Relaxed crystal structures

NiRu3P2 (Pmc21), relaxed in r2SCAN:
{"group": "Pmc2_1", "cell": {"a": 3.855, "b": 6.979, "c": 5.617}, "sites": [["Ni", "2a", 0, 0.0732, 0], ["Ru", "2a", 0, 0.3176, 0.3883], ["Ru", "2b", 0.5, 0.1647, 0.6852], ["Ru", "2b", 0.5, 0.4301, 0.0549], ["P", "2a", 0, 0.3561, 0.796], ["P", "2b", 0.5, 0.147, 0.2771]]}

MgRu2P (Fm-3m), relaxed in r2SCAN:
{"group": "Fm-3m", "cell": {"a": 5.892}, "sites": [["P", "4a", 0, 0, 0], ["Mg", "4b", 0.5, 0.5, 0.5], ["Ru", "8c", 0.25, 0.25, 0.25]]}
